Relaxed structures: MgCuInTe3

Films of MgCuInTe3 with (010) faces were cut to different thicknesses. Each has the bulk's composition, and bare surfaces. Indices refer to the conventional cell of the ordered crystal (Cm). The in-plane lattice was held at the bulk's, and all atoms relaxed.

The (010) surface of MgCuInTe3 (Cm), 4.4 Å film, relaxed in HSE06 (VASP):
12
Lattice="13.4342 0.0013 0 -0.0021 6.3131 0 0 0 15.2147" pbc="T T F"
Te 0.005 1.613 6.05
Te 8.773 1.816 6.314
Te 4.603 1.789 6.444
In 11.218 2.781 7.124
Mg 2.158 2.764 7.288
Cu 6.732 2.915 7.429
Cu 0.014 6.07 7.786
Mg 8.874 5.921 7.927
In 4.499 5.937 8.09
Te 11.319 4.946 8.77
Te 2.054 4.971 8.901
Te 6.721 4.77 9.165

The (010) surface of MgCuInTe3 (Cm), 4.4 Å film, relaxed in PBEsol (GPAW):
12
Lattice="13.3072 -0.0001 0 -0.0027 6.256 0 0 0 15.2147" pbc="T T F"
Te 0.004 1.582 5.964
Te 8.634 1.831 6.36
Te 4.617 1.798 6.494
In 11.123 2.732 7.116
Mg 2.12 2.684 7.314
Cu 6.673 2.922 7.51
Cu 0.018 6.05 7.705
Mg 8.772 5.812 7.901
In 4.468 5.86 8.099
Te 11.269 4.926 8.721
Te 1.979 4.959 8.854
Te 6.656 4.71 9.251

The (010) surface of MgCuInTe3 (Cm), 4.4 Å film, relaxed in r2SCAN (VASP):
12
Lattice="13.4111 0.0045 0 -0.0006 6.3032 0 0 0 15.2147" pbc="T T F"
Te 0.007 1.592 6.018
Te 8.727 1.825 6.335
Te 4.622 1.814 6.47
In 11.203 2.769 7.124
Mg 2.144 2.737 7.294
Cu 6.731 2.927 7.457
Cu 0.025 6.076 7.757
Mg 8.849 5.891 7.921
In 4.497 5.919 8.09
Te 11.327 4.968 8.745
Te 2.021 4.974 8.88
Te 6.713 4.746 9.197

The (010) surface of MgCuInTe3 (Cm), 6.6 Å film, relaxed in HSE06 (VASP):
18
Lattice="13.4342 0.0013 0 -0.0021 6.3131 0 0 0 17.4294" pbc="T T F"
Te 0.008 1.431 6.315
Te 4.553 1.517 6.301
Te 8.813 1.561 6.275
In 11.15 2.776 6.904
Mg 2.287 2.881 6.908
Cu 6.674 2.751 7.06
In 4.551 0.11 8.715
Mg 8.809 0.162 8.715
Cu 0.026 0.356 8.715
Te 6.726 4.68 8.715
Te 11.303 4.937 8.715
Te 2.081 4.953 8.715
Cu 6.674 2.751 10.37
In 11.15 2.776 10.526
Mg 2.287 2.881 10.522
Te 0.008 1.431 11.114
Te 4.553 1.517 11.129
Te 8.813 1.561 11.154

The (010) surface of MgCuInTe3 (Cm), 6.6 Å film, relaxed in PBEsol (GPAW):
18
Lattice="13.3072 -0.0001 0 -0.0027 6.256 0 0 0 17.4294" pbc="T T F"
Te 13.301 1.37 6.341
Te 4.552 1.508 6.31
Te 8.702 1.562 6.267
Mg 2.261 2.839 6.945
In 11.039 2.764 6.958
Cu 6.634 2.666 7.153
In 4.508 0.105 8.715
Mg 8.716 0.207 8.715
Cu 0.002 0.394 8.715
Te 6.672 4.612 8.715
Te 2.018 4.952 8.715
Te 11.232 4.961 8.715
Cu 6.634 2.666 10.276
Mg 2.261 2.839 10.485
In 11.039 2.764 10.471
Te 13.301 1.37 11.088
Te 4.552 1.508 11.119
Te 8.702 1.562 11.162

The (010) surface of MgCuInTe3 (Cm), 6.6 Å film, relaxed in r2SCAN (VASP):
18
Lattice="13.4111 0.0045 0 -0.0006 6.3032 0 0 0 17.4294" pbc="T T F"
Te 0.004 1.4 6.333
Te 4.572 1.535 6.3
Te 8.768 1.575 6.276
In 11.124 2.788 6.909
Mg 2.279 2.865 6.91
Cu 6.674 2.721 7.125
In 4.542 0.113 8.715
Mg 8.8 0.177 8.715
Cu 0.024 0.353 8.715
Te 6.726 4.668 8.715
Te 2.063 4.945 8.715
Te 11.306 4.968 8.715
Cu 6.674 2.721 10.305
In 11.124 2.788 10.52
Mg 2.279 2.865 10.519
Te 0.004 1.4 11.096
Te 4.572 1.535 11.13
Te 8.768 1.575 11.154

The (010) surface of MgCuInTe3 (Cm), 8.9 Å film, relaxed in HSE06 (VASP):
24
Lattice="13.4342 0.0013 0 -0.0021 6.3131 0 0 0 19.6441" pbc="T T F"
Te 13.415 1.404 6.175
Te 8.81 1.591 6.219
Te 4.571 1.565 6.287
In 11.171 2.697 7.019
Mg 2.218 2.715 7.081
Cu 6.706 2.757 7.113
Mg 8.839 0.087 8.545
Cu 0.003 0.176 8.48
In 4.549 6.304 8.547
Te 11.285 4.877 8.747
Te 2.108 4.879 8.771
Te 6.734 4.617 8.865
Te 0.018 1.459 10.779
Te 4.569 1.719 10.897
Te 8.826 1.723 10.873
In 11.267 3.148 11.097
Mg 2.121 3.243 11.099
Cu 6.719 3.334 11.164
Cu 13.422 5.914 12.531
In 4.453 5.853 12.626
Mg 8.934 5.872 12.564
Te 2.092 4.747 13.426
Te 11.287 4.722 13.357
Te 6.697 4.56 13.469

The (010) surface of MgCuInTe3 (Cm), 8.9 Å film, relaxed in PBEsol (GPAW):
24
Lattice="13.3072 -0.0001 0 -0.0027 6.256 0 0 0 19.6441" pbc="T T F"
Te 13.269 1.341 6.178
Te 8.683 1.611 6.227
Te 4.563 1.56 6.322
In 11.061 2.664 7.07
Mg 2.178 2.614 7.197
Cu 6.644 2.695 7.202
Cu 0.003 0.205 8.469
Mg 8.749 0.119 8.553
In 4.529 6.254 8.585
Te 11.22 4.879 8.748
Te 2.06 4.876 8.771
Te 6.688 4.537 8.906
Te 0.036 1.409 10.738
Te 8.715 1.748 10.873
Te 4.567 1.751 10.896
In 11.184 3.126 11.06
Mg 2.094 3.247 11.091
Cu 6.655 3.333 11.175
Mg 8.83 5.742 12.448
Cu 13.296 5.823 12.442
In 4.406 5.792 12.574
Te 11.215 4.688 13.322
Te 2.028 4.739 13.417
Te 6.614 4.469 13.466

The (010) surface of MgCuInTe3 (Cm), 8.9 Å film, relaxed in r2SCAN (VASP):
24
Lattice="13.4111 0.0045 0 -0.0006 6.3032 0 0 0 19.6441" pbc="T T F"
Te 13.393 1.368 6.188
Te 8.758 1.61 6.24
Te 4.591 1.578 6.283
In 11.151 2.686 7.036
Mg 2.216 2.697 7.079
Cu 6.685 2.739 7.167
Cu 0.001 0.182 8.49
In 4.55 0.002 8.555
Mg 8.825 0.098 8.561
Te 11.286 4.899 8.742
Te 2.09 4.877 8.752
Te 6.732 4.596 8.877
Te 0.027 1.442 10.767
Te 4.581 1.745 10.902
Te 8.796 1.728 10.892
Mg 2.119 3.247 11.083
In 11.255 3.156 11.089
Cu 6.707 3.336 11.154
Cu 13.39 5.893 12.478
In 4.446 5.835 12.608
Mg 8.921 5.851 12.566
Te 11.296 4.732 13.361
Te 2.052 4.76 13.404
Te 6.688 4.518 13.456
